Relaxed structures from a DFT study of these cases:
- tris(dimethylamino)silane adsorbed on methylated amorphous SiO2 (a model of SiOCH), with 2.8 Si-CH3 and 1.4 OH per nm²
- the reaction O-H* + SiH(NMe2)3 → O-SiH(NMe2)2* + HNMe2 (SiH(NMe2)3 = tris(dimethylamino)silane) on methylated amorphous SiO2 (a model of SiOCH), with 2.8 Si-CH3 and 1.4 OH per nm²
- the reaction O-H* + SiH(NMe2)3 → O-Si(NMe2)3* + H2 (SiH(NMe2)3 = tris(dimethylamino)silane) on methylated amorphous SiO2 (a model of SiOCH), with 2.8 Si-CH3 and 1.4 OH per nm²

They can include metastable forms and reference structures, such as a clean host or a free molecule. Learned potentials proposed many of the starting structures, and made any amorphous part.

A slab (C8H32N2O56Si30), relaxed in r2SCAN+rVV10 with the first 34 atoms held:
128
Lattice="12.0481 0 0 -0.1842 12.0409 0 0 0 32.5" pbc="T T F"
H 6.495 8.504 6
H 1.397 2.37 6.221
H 5.891 4.253 6.189
H 11.44 11.547 6.236
O 0.269 11.59 6.618
O 0.771 2.226 6.933
O 8.161 3.645 7.092
H 10.634 4.226 7.212
Si 6.606 3.958 7.436
Si 6.571 8.685 7.449
Si 0.771 0.764 7.654
O 7.192 10.182 7.744
H 2.94 4.14 7.884
Si 9.444 3.98 8.027
O 5.941 2.668 8.148
O 7.549 7.546 8.092
O 5.076 8.57 8.086
O 2.237 0.405 8.21
O 6.488 5.182 8.481
O 9.145 0.083 8.704
O 11.695 0.874 8.784
O 9.067 5.368 8.81
O 3.884 10.753 8.875
O 9.703 2.679 8.951
Si 7.654 6.183 8.968
Si 7.948 10.878 9
Si 3.326 0.06 9.346
Si 10.2 1.178 9.301
Si 4.285 9.267 9.312
O 8.806 9.659 9.647
O 2.968 8.441 9.835
O 6.863 11.426 10.101
O 5.329 9.28 10.562
O 2.308 11.819 10.685
Si 3.012 4.296 9.332
O 3.005 5.891 9.468
O 4.472 1.165 9.661
Si 5.365 2.516 9.668
O 4.383 3.748 9.989
O 1.805 3.591 10.156
O 7.311 6.461 10.518
Si 2.849 7.023 10.58
O 6.536 2.632 10.802
O 10.323 1.089 10.904
Si 9.203 9.486 11.215
O 1.408 6.79 11.293
O 11.731 3.256 11.547
O 10.679 10.033 11.494
O 4.138 7.029 11.578
Si 1.303 3.31 11.673
O 9.023 7.971 11.719
Si 7.091 11.472 11.715
Si 10.464 2.337 11.927
O 9.038 3.162 11.864
Si 4.974 8.396 11.917
Si 7.576 2.421 12.03
Si 7.681 7.091 11.952
Si 2.007 0.288 12.134
O 7.928 0.854 12.061
O 8.174 10.355 12.097
O 1.971 1.924 12.226
O 0.315 11.832 12.332
O 6.414 7.961 12.516
O 1.689 4.572 12.648
O 5.861 11.273 12.744
Si 1.157 6.118 12.756
Si 11.427 10.617 12.801
O 3.99 9.235 12.879
O 8.014 5.966 13.037
O 2.757 11.599 13.238
O 0.259 9.365 13.32
O 10.743 1.83 13.422
O 11.699 6.119 13.365
O 7.059 2.778 13.526
O 1.927 7.172 13.741
H 9.217 3.888 13.759
O 10.388 11.26 13.888
Si 3.359 10.27 13.958
Si 1.133 8.477 14.358
Si 5.953 11.267 14.409
Si 10.286 0.718 14.506
O 9.16 4.279 14.641
Si 8.504 5.776 14.581
H 7.043 9.141 14.738
H 8.269 10.4 14.715
O 8.736 1.02 14.825
O 6.186 0.754 14.917
Si 7.347 1.885 14.899
Si 11.307 6.468 14.946
O 2.279 9.48 14.886
O 9.718 6.804 14.97
O 4.526 10.721 14.955
C 7.267 10.16 15.06
H 1.029 11.897 15.104
H 2.796 1.562 15.247
H 6.22 5.507 15.424
O 0.071 7.838 15.4
C 7.101 6.072 15.729
H 6.843 7.133 15.711
H 11.456 4.144 15.762
O 11.125 0.89 15.863
H 2.476 3.136 15.995
H 0.887 5.072 16.091
C 11.843 5.115 16.072
C 2.678 2.076 16.202
H 7.249 10.187 16.152
Si 0.55 0.314 16.344
C 7.201 2.791 16.486
H 6.301 3.405 16.515
H 3.636 2.012 16.733
H 8.066 3.411 16.7
H 7.349 5.809 16.757
N 1.617 1.469 16.982
H 11.507 5.312 17.092
H 10.015 10.998 17.1
H 10.866 9.445 17.209
H 7.108 2.035 17.27
N 0.016 11.167 17.511
C 10.803 10.46 17.624
H 1.253 9.487 17.879
H 2.024 11.066 18.106
H 1.167 3.128 18.213
C 1.092 10.513 18.234
C 1.44 2.067 18.289
H 10.508 10.375 18.678
H 0.652 1.548 18.836
H 2.365 2.001 18.877
H 0.865 10.467 19.306

A slab (C4H20O56Si29), relaxed in r2SCAN+rVV10 with the first 34 atoms held:
109
Lattice="12.0481 0 0 -0.1842 12.0409 0 0 0 32.5" pbc="T T F"
H 6.495 8.504 6
H 1.397 2.37 6.221
H 5.891 4.253 6.189
H 11.44 11.547 6.236
O 0.269 11.59 6.618
O 0.771 2.226 6.933
O 8.161 3.645 7.092
H 10.634 4.226 7.212
Si 6.606 3.958 7.436
Si 6.571 8.685 7.449
Si 0.771 0.764 7.654
O 7.192 10.182 7.744
H 2.94 4.14 7.884
Si 9.444 3.98 8.027
O 5.941 2.668 8.148
O 7.549 7.546 8.092
O 5.076 8.57 8.086
O 2.237 0.405 8.21
O 6.488 5.182 8.481
O 9.145 0.083 8.704
O 11.695 0.874 8.784
O 9.067 5.368 8.81
O 3.884 10.753 8.875
O 9.703 2.679 8.951
Si 7.654 6.183 8.968
Si 7.948 10.878 9
Si 3.326 0.06 9.346
Si 10.2 1.178 9.301
Si 4.285 9.267 9.312
O 8.806 9.659 9.647
O 2.968 8.441 9.835
O 6.863 11.426 10.101
O 5.329 9.28 10.562
O 2.308 11.819 10.685
Si 3.015 4.297 9.331
O 3.012 5.892 9.469
O 4.473 1.163 9.662
Si 5.366 2.514 9.669
O 4.383 3.744 9.991
O 1.801 3.598 10.151
O 7.306 6.463 10.516
Si 2.85 7.024 10.58
O 6.537 2.625 10.808
O 10.324 1.088 10.904
Si 9.203 9.48 11.212
O 1.408 6.792 11.29
O 11.727 3.26 11.545
O 10.683 10.024 11.476
O 4.135 7.032 11.584
Si 1.3 3.314 11.668
O 9.018 7.967 11.72
Si 7.094 11.466 11.714
Si 10.467 2.333 11.928
O 9.04 3.156 11.872
Si 4.968 8.402 11.919
Si 7.578 2.411 12.036
Si 7.673 7.091 11.951
Si 2.006 0.292 12.134
O 7.935 0.846 12.066
O 8.179 10.352 12.096
O 1.966 1.927 12.215
O 0.314 11.831 12.333
O 6.408 7.964 12.517
O 1.686 4.574 12.645
O 5.864 11.266 12.742
Si 1.158 6.122 12.752
Si 11.437 10.601 12.782
O 3.977 9.248 12.87
O 8.001 5.962 13.034
O 0.275 9.351 13.287
O 2.737 11.615 13.26
O 10.757 1.816 13.418
O 11.696 6.124 13.354
O 7.071 2.759 13.537
O 1.929 7.168 13.745
H 9.201 3.887 13.75
O 10.396 11.232 13.873
Si 3.353 10.28 13.959
Si 1.135 8.478 14.35
Si 5.964 11.243 14.408
Si 10.319 0.683 14.491
O 9.158 4.277 14.634
Si 8.496 5.774 14.575
H 7.076 9.117 14.666
H 8.28 10.394 14.75
O 6.229 0.724 14.929
O 8.783 1.026 14.852
Si 7.374 1.866 14.907
Si 11.299 6.484 14.931
O 2.266 9.496 14.882
O 4.531 10.714 14.949
O 9.708 6.806 14.957
C 7.27 10.122 15.045
H 6.213 5.509 15.418
O 0.061 7.849 15.384
H 11.436 4.166 15.706
C 7.097 6.068 15.726
H 6.843 7.131 15.712
O 11.257 0.747 15.809
H 0.872 5.069 16.08
C 11.829 5.122 16.051
H 7.214 10.095 16.136
H 11.187 1.517 16.374
C 7.224 2.78 16.49
H 6.357 3.439 16.495
H 8.111 3.363 16.723
H 7.342 5.802 16.754
H 11.478 5.302 17.069
H 7.073 2.034 17.274

A slab (C10H37N3O56Si30), relaxed in r2SCAN+rVV10 with the first 34 atoms held:
136
Lattice="12.0481 0 0 -0.1842 12.0409 0 0 0 32.5" pbc="T T F"
H 6.495 8.504 6
H 1.397 2.37 6.221
H 5.891 4.253 6.189
H 11.44 11.547 6.236
O 0.269 11.59 6.618
O 0.771 2.226 6.933
O 8.161 3.645 7.092
H 10.634 4.226 7.212
Si 6.606 3.958 7.436
Si 6.571 8.685 7.449
Si 0.771 0.764 7.654
O 7.192 10.182 7.744
H 2.94 4.14 7.884
Si 9.444 3.98 8.027
O 5.941 2.668 8.148
O 7.549 7.546 8.092
O 5.076 8.57 8.086
O 2.237 0.405 8.21
O 6.488 5.182 8.481
O 9.145 0.083 8.704
O 11.695 0.874 8.784
O 9.067 5.368 8.81
O 3.884 10.753 8.875
O 9.703 2.679 8.951
Si 7.654 6.183 8.968
Si 7.948 10.878 9
Si 3.326 0.06 9.346
Si 10.2 1.178 9.301
Si 4.285 9.267 9.312
O 8.806 9.659 9.647
O 2.968 8.441 9.835
O 6.863 11.426 10.101
O 5.329 9.28 10.562
O 2.308 11.819 10.685
Si 3.018 4.3 9.329
O 3.029 5.895 9.458
O 4.474 1.162 9.661
Si 5.366 2.513 9.668
O 4.382 3.741 9.992
O 1.798 3.611 10.148
O 7.312 6.463 10.517
Si 2.855 7.021 10.573
O 6.538 2.625 10.803
O 10.322 1.088 10.905
Si 9.198 9.488 11.216
O 1.406 6.781 11.266
O 11.727 3.256 11.538
O 10.666 10.055 11.496
O 4.136 7.03 11.581
Si 1.298 3.318 11.662
O 9.023 7.972 11.721
Si 7.086 11.47 11.715
Si 10.463 2.335 11.928
O 9.036 3.158 11.865
Si 4.972 8.398 11.918
Si 7.576 2.415 12.033
Si 7.681 7.09 11.953
Si 2.005 0.295 12.13
O 7.927 0.848 12.069
O 8.162 10.348 12.099
O 1.976 1.932 12.201
O 0.31 11.851 12.348
O 6.411 7.958 12.517
O 1.679 4.577 12.643
Si 1.147 6.125 12.732
O 5.852 11.27 12.739
Si 11.416 10.634 12.805
O 3.983 9.244 12.872
O 8.014 5.96 13.035
O 11.683 6.137 13.323
O 0.249 9.377 13.306
O 2.737 11.61 13.252
O 10.748 1.838 13.425
O 7.056 2.772 13.527
O 1.916 7.181 13.716
H 9.224 3.868 13.789
O 10.386 11.275 13.901
Si 3.351 10.276 13.955
Si 1.122 8.483 14.338
Si 5.952 11.254 14.405
Si 10.305 0.734 14.525
Si 8.496 5.771 14.581
O 9.145 4.27 14.664
H 7.079 9.135 14.686
H 8.273 10.423 14.74
H 1.488 1.475 14.819
O 6.202 0.738 14.916
O 8.754 1.048 14.851
Si 7.346 1.884 14.903
Si 11.304 6.465 14.913
O 2.262 9.49 14.874
O 9.715 6.794 14.963
C 7.268 10.146 15.048
O 4.522 10.716 14.952
H 2.266 3.006 15.222
H 6.222 5.478 15.435
O 0.062 7.835 15.374
H 3.057 1.473 15.643
C 2.083 1.983 15.578
H 11.553 4.121 15.641
C 7.088 6.078 15.718
H 6.802 7.13 15.655
O 11.174 0.919 15.839
H 0.93 5.101 16.013
C 11.885 5.097 15.993
H 7.221 10.136 16.14
C 7.119 2.798 16.477
H 6.148 3.297 16.487
H 7.898 3.522 16.686
N 1.371 1.993 16.838
H 7.337 5.864 16.757
H 11.541 5.228 17.021
Si 0.085 0.92 17.166
H 7.11 2.052 17.275
H 10.167 2.892 17.327
H 11.881 9.368 17.261
H 10.57 10.549 17.274
H 2.157 10.154 17.41
N 0.445 11.372 17.456
H 2.237 3.755 17.588
C 11.541 10.305 17.71
H 2.467 11.875 17.651
C 2.064 2.711 17.882
C 1.787 11.06 17.902
H 3.047 2.27 18.113
C 10.335 2.633 18.373
N 11.174 1.458 18.473
H 9.357 2.454 18.839
H 1.471 2.715 18.798
H 11.392 10.128 18.787
H 10.783 3.505 18.874
H 1.837 10.894 18.99
C 11.379 1.018 19.835
H 12.039 0.151 19.858
H 10.427 0.736 20.305
H 11.83 1.805 20.459

A slab (C10H37N3O56Si30), relaxed in r2SCAN+rVV10 with the first 34 atoms held:
136
Lattice="12.0481 0 0 -0.1842 12.0409 0 0 0 32.5" pbc="T T F"
H 6.495 8.504 6
H 1.397 2.37 6.221
H 5.891 4.253 6.189
H 11.44 11.547 6.236
O 0.269 11.59 6.618
O 0.771 2.226 6.933
O 8.161 3.645 7.092
H 10.634 4.226 7.212
Si 6.606 3.958 7.436
Si 6.571 8.685 7.449
Si 0.771 0.764 7.654
O 7.192 10.182 7.744
H 2.94 4.14 7.884
Si 9.444 3.98 8.027
O 5.941 2.668 8.148
O 7.549 7.546 8.092
O 5.076 8.57 8.086
O 2.237 0.405 8.21
O 6.488 5.182 8.481
O 9.145 0.083 8.704
O 11.695 0.874 8.784
O 9.067 5.368 8.81
O 3.884 10.753 8.875
O 9.703 2.679 8.951
Si 7.654 6.183 8.968
Si 7.948 10.878 9
Si 3.326 0.06 9.346
Si 10.2 1.178 9.301
Si 4.285 9.267 9.312
O 8.806 9.659 9.647
O 2.968 8.441 9.835
O 6.863 11.426 10.101
O 5.329 9.28 10.562
O 2.308 11.819 10.685
Si 3.015 4.297 9.33
O 3.017 5.892 9.46
O 4.473 1.163 9.661
Si 5.365 2.514 9.668
O 4.382 3.744 9.99
O 1.801 3.599 10.151
O 7.315 6.46 10.519
Si 2.853 7.021 10.573
O 6.535 2.626 10.805
O 10.324 1.089 10.904
Si 9.202 9.488 11.215
O 1.407 6.786 11.273
O 11.728 3.259 11.542
O 10.673 10.049 11.494
O 4.139 7.027 11.576
Si 1.299 3.314 11.667
O 9.025 7.973 11.72
Si 7.088 11.469 11.714
Si 10.461 2.338 11.926
O 9.034 3.16 11.863
Si 4.972 8.395 11.916
Si 7.575 2.415 12.033
Si 7.684 7.09 11.954
Si 2.008 0.292 12.133
O 7.929 0.849 12.064
O 8.167 10.35 12.098
O 1.97 1.928 12.216
O 0.318 11.836 12.356
O 6.412 7.958 12.516
O 1.687 4.576 12.642
Si 1.156 6.124 12.739
O 5.856 11.268 12.74
Si 11.419 10.622 12.808
O 3.98 9.238 12.869
O 8.021 5.969 13.043
O 2.749 11.609 13.25
O 11.694 6.129 13.337
O 0.242 9.36 13.315
O 10.74 1.832 13.419
O 7.06 2.766 13.531
O 1.925 7.18 13.724
H 9.214 3.868 13.77
O 10.387 11.264 13.899
Si 3.355 10.271 13.954
Si 1.127 8.479 14.347
Si 5.956 11.249 14.404
Si 10.301 0.725 14.514
O 9.161 4.267 14.648
Si 8.51 5.767 14.586
H 7.059 9.123 14.698
H 8.274 10.395 14.722
O 8.747 1.021 14.84
O 6.197 0.733 14.92
Si 7.349 1.872 14.903
Si 11.321 6.452 14.927
O 2.26 9.498 14.877
O 9.732 6.784 14.982
C 7.269 10.136 15.045
O 4.53 10.702 14.95
H 1.715 0.816 15.289
H 6.236 5.476 15.445
O 0.078 7.821 15.39
H 11.517 4.114 15.671
C 7.107 6.065 15.732
H 6.828 7.12 15.69
O 11.184 0.946 15.819
H 2.706 2.111 15.966
H 0.943 5.043 15.991
C 11.898 5.079 16.005
H 7.232 10.138 16.137
C 2.247 1.137 16.184
H 3.061 0.423 16.371
C 7.163 2.782 16.484
H 6.212 3.315 16.516
H 7.973 3.476 16.682
H 10.531 9.241 16.72
H 7.362 5.832 16.767
H 9.63 10.746 16.943
H 11.591 5.236 17.041
Si 11.824 0.54 17.272
N 1.331 1.236 17.302
H 7.145 2.029 17.276
H 10.381 2.942 17.405
C 10.43 10.127 17.354
N 11.671 10.879 17.408
H 0.892 9.205 17.477
C 0.718 10.146 18.009
H 1.634 10.735 17.963
C 10.366 2.575 18.431
H 2.407 2.696 18.364
H 10.109 9.796 18.354
N 10.804 1.196 18.478
C 1.953 1.708 18.518
H 9.339 2.665 18.808
H 2.748 1.033 18.87
H 11 3.237 19.042
H 0.52 9.895 19.064
H 1.21 1.799 19.312
C 10.66 0.599 19.788
H 10.845 11.614 19.779
H 9.607 0.581 20.096
H 11.216 1.152 20.561

A slab (C10H39N3O56Si30), relaxed in r2SCAN+rVV10 with the first 34 atoms held:
138
Lattice="12.0481 0 0 -0.1842 12.0409 0 0 0 32.5" pbc="T T F"
H 6.495 8.504 6
H 1.397 2.37 6.221
H 5.891 4.253 6.189
H 11.44 11.547 6.236
O 0.269 11.59 6.618
O 0.771 2.226 6.933
O 8.161 3.645 7.092
H 10.634 4.226 7.212
Si 6.606 3.958 7.436
Si 6.571 8.685 7.449
Si 0.771 0.764 7.654
O 7.192 10.182 7.744
H 2.94 4.14 7.884
Si 9.444 3.98 8.027
O 5.941 2.668 8.148
O 7.549 7.546 8.092
O 5.076 8.57 8.086
O 2.237 0.405 8.21
O 6.488 5.182 8.481
O 9.145 0.083 8.704
O 11.695 0.874 8.784
O 9.067 5.368 8.81
O 3.884 10.753 8.875
O 9.703 2.679 8.951
Si 7.654 6.183 8.968
Si 7.948 10.878 9
Si 3.326 0.06 9.346
Si 10.2 1.178 9.301
Si 4.285 9.267 9.312
O 8.806 9.659 9.647
O 2.968 8.441 9.835
O 6.863 11.426 10.101
O 5.329 9.28 10.562
O 2.308 11.819 10.685
Si 3.011 4.296 9.329
O 3.004 5.891 9.463
O 4.471 1.165 9.662
Si 5.362 2.517 9.666
O 4.381 3.748 9.989
O 1.802 3.589 10.147
O 7.314 6.46 10.518
Si 2.845 7.021 10.575
O 6.532 2.632 10.801
O 10.321 1.091 10.904
Si 9.195 9.494 11.221
O 1.4 6.788 11.279
O 11.725 3.259 11.531
O 10.658 10.058 11.527
O 4.134 7.024 11.576
Si 1.296 3.307 11.663
O 9.024 7.976 11.72
Si 7.084 11.478 11.714
Si 10.456 2.344 11.921
O 9.029 3.168 11.858
Si 4.977 8.387 11.909
Si 7.571 2.421 12.028
Si 7.687 7.089 11.95
Si 2.003 0.287 12.135
O 7.93 0.856 12.053
O 8.152 10.349 12.102
O 1.967 1.923 12.218
O 0.313 11.837 12.358
O 6.414 7.951 12.515
O 1.682 4.569 12.637
Si 1.146 6.113 12.74
O 5.85 11.295 12.743
Si 11.415 10.632 12.837
O 4 9.241 12.863
O 8.025 5.967 13.037
O 0.24 9.367 13.34
O 2.737 11.594 13.251
O 10.734 1.854 13.418
O 11.688 6.113 13.351
O 7.044 2.77 13.522
O 1.915 7.164 13.726
H 9.221 3.878 13.769
Si 3.363 10.262 13.946
O 10.402 11.29 13.94
Si 1.127 8.466 14.355
Si 5.947 11.27 14.406
Si 10.298 0.765 14.533
O 9.14 4.267 14.65
Si 8.502 5.771 14.582
H 7.072 9.15 14.642
O 8.72 1.011 14.803
H 8.267 10.436 14.755
O 6.177 0.75 14.936
Si 7.34 1.881 14.896
Si 11.312 6.444 14.94
O 2.302 9.447 14.864
O 9.724 6.787 14.983
C 7.259 10.149 15.039
O 4.524 10.712 14.953
H 6.213 5.516 15.411
O 0.079 7.809 15.405
H 1.629 0.767 15.492
H 11.447 4.111 15.731
C 7.093 6.082 15.718
H 6.838 7.144 15.685
O 11.151 1.099 15.843
H 3.34 0.908 15.948
H 0.35 10.622 15.88
H 0.899 5.012 16.029
C 11.855 5.074 16.039
H 7.19 10.103 16.129
C 2.31 0.95 16.322
C 7.196 2.789 16.483
H 6.301 3.412 16.506
H 11.244 0.479 16.616
H 10.153 10.076 16.598
H 2.116 1.969 16.684
H 8.067 3.401 16.703
H 7.331 5.829 16.752
H 11.548 5.263 17.071
H 7.087 2.034 17.266
Si 0.711 10.817 17.302
H 2.57 7.981 17.395
H 3.228 9.621 17.423
H 9.165 11.338 17.359
N 1.923 12.01 17.374
C 9.989 10.631 17.525
N 11.203 11.346 17.904
C 2.605 8.916 17.972
H 4.062 0.042 18.153
N 1.275 9.462 18.182
H 0.236 7.618 18.256
H 9.664 9.92 18.295
C 3.019 0.143 18.484
H 2.913 1.141 18.933
C 0.397 8.527 18.853
H 3.086 8.696 18.934
H 11.475 8.981 19.049
H 10.45 0.705 19.164
C 11.09 12.024 19.185
H 2.645 11.438 19.256
H 0.147 0.528 19.396
H 0.826 8.223 19.816
H 10.903 11.324 20.011
